Relaxed structures: C2/m Ni3Sn4(001) on Pm-3m Mg3NF3(100)

3 cells of Ni3Sn4(001) on 4 of Mg3NF3(100), with [130] along [010]; the film is strained by −2.4% and −2.5% in the plane and +2.5% along its normal. The learned potential PET-MAD placed the film on the substrate, for up to three pairs of terminations. DFT then relaxed up to 6 Å on each side of the interface, with the rest of the substrate held and the rest of the film rigid, and the same atoms of each slab alone.

The strained slab of C2/m Ni3Sn4(001) alone (27 Ni and 36 Sn atoms), relaxed in r2SCAN+rVV10:
63
Lattice="8.3625 0 0 0 8.3625 0 0 0 26.88" pbc="T T F"
Sn 1.364 2.763 6.737
Sn 4.152 5.551 6.736
Sn 6.939 8.338 6.736
Ni 7.192 2.51 6.862
Ni 1.617 5.298 6.862
Ni 4.404 8.085 6.863
Sn 4.693 2.222 7.266
Sn 7.481 5.009 7.266
Sn 1.906 7.796 7.267
Ni 0.303 1.038 8.329
Ni 3.09 3.825 8.329
Ni 5.878 6.613 8.329
Sn 7.023 2.679 9.336
Sn 1.448 5.466 9.336
Sn 4.236 8.254 9.336
Sn 1.963 2.165 9.889
Sn 4.75 4.953 9.888
Sn 7.537 7.74 9.888
Ni 4.54 2.375 10.041
Ni 7.327 5.162 10.041
Ni 1.752 7.95 10.041
Ni 3.405 0.718 11.712
Ni 6.193 3.505 11.712
Ni 0.618 6.293 11.712
Sn 6.001 0.913 11.832
Sn 0.426 3.7 11.832
Sn 3.214 6.488 11.832
Sn 0.945 0.398 12.478
Sn 3.732 3.185 12.478
Sn 6.52 5.973 12.478
Ni 7.696 2.02 13.442
Ni 2.12 4.807 13.442
Ni 4.908 7.595 13.442
Sn 3.298 0.858 14.406
Sn 6.086 3.645 14.406
Sn 0.511 6.433 14.406
Sn 6.607 0.339 15.049
Sn 1.032 3.127 15.049
Sn 3.819 5.914 15.049
Ni 0.839 0.535 15.173
Ni 3.626 3.323 15.173
Ni 6.413 6.11 15.173
Ni 2.482 1.677 16.843
Ni 5.27 4.465 16.843
Ni 8.057 7.252 16.843
Sn 5.061 1.885 16.996
Sn 7.848 4.673 16.996
Sn 2.273 7.46 16.996
Sn 0.011 1.361 17.553
Sn 2.799 4.149 17.553
Sn 5.586 6.936 17.553
Ni 3.945 0.212 18.562
Ni 6.732 3 18.562
Ni 1.158 5.787 18.562
Sn 2.359 1.798 19.665
Sn 5.147 4.585 19.665
Sn 7.934 7.373 19.665
Ni 8.212 1.518 20.033
Ni 2.637 4.305 20.033
Ni 5.425 7.093 20.033
Sn 5.672 1.274 20.172
Sn 0.097 4.061 20.172
Sn 2.884 6.849 20.172

The interface (60 F, 60 Mg, 20 N, 27 Ni and 36 Sn atoms), relaxed in r2SCAN+rVV10:
203
Lattice="8.3625 0 0 0 8.3625 0 0 0 50.4" pbc="T T F"
F 4.177 4.178 7.53
F 8.358 4.178 7.53
F 4.177 8.36 7.53
F 8.358 8.36 7.53
Mg 4.176 2.087 7.741
Mg 8.357 2.087 7.741
Mg 2.086 4.178 7.741
Mg 6.267 4.178 7.741
Mg 4.176 6.269 7.741
Mg 8.357 6.269 7.741
Mg 2.086 8.359 7.741
Mg 6.267 8.359 7.741
N 2.085 2.088 7.779
N 6.266 2.088 7.779
N 2.085 6.269 7.779
N 6.266 6.269 7.779
Mg 2.087 2.088 9.871
F 4.178 2.087 9.878
Mg 6.268 2.088 9.871
F 8.359 2.087 9.878
F 2.086 4.179 9.878
F 6.267 4.179 9.878
Mg 2.087 6.269 9.871
F 4.178 6.269 9.878
Mg 6.268 6.269 9.871
F 8.359 6.269 9.878
F 2.086 8.36 9.878
F 6.267 8.36 9.878
F 0 0 11.985
F 4.181 0 11.985
N 2.09 2.09 11.98
Mg 4.18 2.089 11.973
N 6.271 2.09 11.98
Mg 8.361 2.089 11.973
F 0 4.181 11.985
Mg 2.091 4.18 11.972
F 4.181 4.181 11.985
Mg 6.272 4.18 11.972
N 2.09 6.271 11.98
Mg 4.18 6.27 11.973
N 6.271 6.271 11.98
Mg 8.361 6.27 11.973
Mg 2.091 8.361 11.972
Mg 6.272 8.361 11.972
F 2.091 0 14.075
F 6.272 0 14.075
F 0 2.091 14.075
Mg 2.091 2.091 14.075
F 4.181 2.091 14.075
Mg 6.272 2.091 14.075
F 2.091 4.181 14.075
F 6.272 4.181 14.075
F 0 6.272 14.075
Mg 2.091 6.272 14.075
F 4.181 6.272 14.075
Mg 6.272 6.272 14.075
F 0 0 16.165
Mg 2.091 0 16.165
F 4.181 0 16.165
Mg 6.272 0 16.165
Mg 0 2.091 16.165
N 2.091 2.091 16.165
Mg 4.181 2.091 16.165
N 6.272 2.091 16.165
F 0 4.181 16.165
Mg 2.091 4.181 16.165
F 4.181 4.181 16.165
Mg 6.272 4.181 16.165
Mg 0 6.272 16.165
N 2.091 6.272 16.165
Mg 4.181 6.272 16.165
N 6.272 6.272 16.165
F 2.091 0 18.256
F 6.272 0 18.256
F 0 2.091 18.256
Mg 2.091 2.091 18.256
F 4.181 2.091 18.256
Mg 6.272 2.091 18.256
F 2.091 4.181 18.256
F 6.272 4.181 18.256
F 0 6.272 18.256
Mg 2.091 6.272 18.256
F 4.181 6.272 18.256
Mg 6.272 6.272 18.256
F 0 0 20.347
Mg 2.091 0 20.347
F 4.181 0 20.347
Mg 6.272 0 20.347
Mg 0 2.091 20.347
N 2.091 2.091 20.347
Mg 4.181 2.091 20.347
N 6.272 2.091 20.347
F 0 4.181 20.347
Mg 2.091 4.181 20.347
F 4.181 4.181 20.347
Mg 6.272 4.181 20.347
Mg 0 6.272 20.347
N 2.091 6.272 20.347
Mg 4.181 6.272 20.347
N 6.272 6.272 20.347
F 0.003 2.091 22.448
Mg 2.094 2.09 22.445
F 4.18 2.091 22.446
Mg 6.27 2.093 22.444
F 6.271 4.183 22.446
Mg 2.09 6.273 22.447
Mg 6.273 6.269 22.445
F 6.273 8.36 22.448
F 2.092 4.183 22.45
F 0.002 6.272 22.452
F 4.18 6.27 22.45
F 2.092 8.361 22.452
N 2.096 2.093 24.54
N 6.269 2.094 24.536
F 0.003 4.183 24.535
F 4.179 4.184 24.547
N 6.27 6.267 24.54
F 0.004 8.359 24.52
F 4.18 8.36 24.536
Mg 2.091 0 24.562
Mg 6.274 0.002 24.551
Mg 4.186 2.091 24.56
Mg 8.361 2.089 24.551
Mg 2.09 4.182 24.554
Mg 6.273 4.177 24.56
Mg 0.001 6.272 24.562
N 2.095 6.269 24.551
Mg 4.181 6.273 24.554
F 6.278 0.01 26.62
Mg 2.092 2.104 26.589
Mg 6.285 2.079 26.604
F 8.354 2.086 26.619
Mg 2.093 6.27 26.615
Mg 6.26 6.271 26.589
F 4.188 2.102 26.68
F 2.085 4.177 26.697
F 6.263 4.174 26.679
F 0.011 6.266 26.663
F 4.185 6.278 26.7
F 2.096 8.353 26.665
Ni 1.813 3.758 29.448
Sn 4.361 3.982 29.415
Ni 4.583 6.53 29.446
Ni 7.348 0.994 29.53
Sn 1.524 1.22 29.479
Sn 7.123 6.816 29.481
Sn 4.857 0.688 29.892
Sn 7.654 3.486 29.891
Sn 2.088 6.254 29.973
Ni 3.272 2.284 31.005
Ni 6.058 5.07 31.006
Ni 0.472 7.871 31.01
Sn 7.185 1.157 32
Sn 1.617 3.921 31.964
Sn 4.421 6.725 31.963
Sn 2.138 0.626 32.573
Sn 4.926 3.415 32.566
Sn 7.716 6.205 32.573
Ni 4.71 0.833 32.698
Ni 7.508 3.631 32.698
Ni 1.942 6.399 32.688
Ni 6.364 1.972 34.375
Ni 0.789 4.76 34.375
Ni 3.577 7.547 34.375
Sn 0.598 2.167 34.494
Sn 3.385 4.955 34.494
Sn 6.172 7.742 34.494
Sn 3.904 1.652 35.141
Sn 6.691 4.44 35.141
Sn 1.116 7.227 35.141
Ni 7.867 0.487 36.104
Ni 2.292 3.274 36.104
Ni 5.079 6.062 36.104
Sn 6.257 2.112 37.069
Sn 0.682 4.9 37.069
Sn 3.47 7.687 37.069
Sn 1.203 1.594 37.712
Sn 3.99 4.381 37.712
Sn 6.778 7.169 37.712
Ni 3.797 1.79 37.836
Ni 6.585 4.577 37.836
Ni 1.01 7.365 37.836
Ni 2.654 0.144 39.506
Ni 5.441 2.932 39.506
Ni 8.229 5.72 39.506
Sn 5.232 0.353 39.659
Sn 8.019 3.14 39.659
Sn 2.444 5.928 39.659
Sn 2.97 2.616 40.216
Sn 5.758 5.403 40.216
Sn 0.182 8.191 40.216
Ni 6.904 1.467 41.224
Ni 1.329 4.254 41.224
Ni 4.116 7.042 41.224
Sn 2.53 0.265 42.328
Sn 5.318 3.053 42.328
Sn 8.105 5.84 42.328
Ni 2.808 2.772 42.696
Ni 5.596 5.559 42.696
Ni 0.021 8.347 42.696
Sn 0.268 2.528 42.835
Sn 3.056 5.316 42.835
Sn 5.843 8.103 42.835
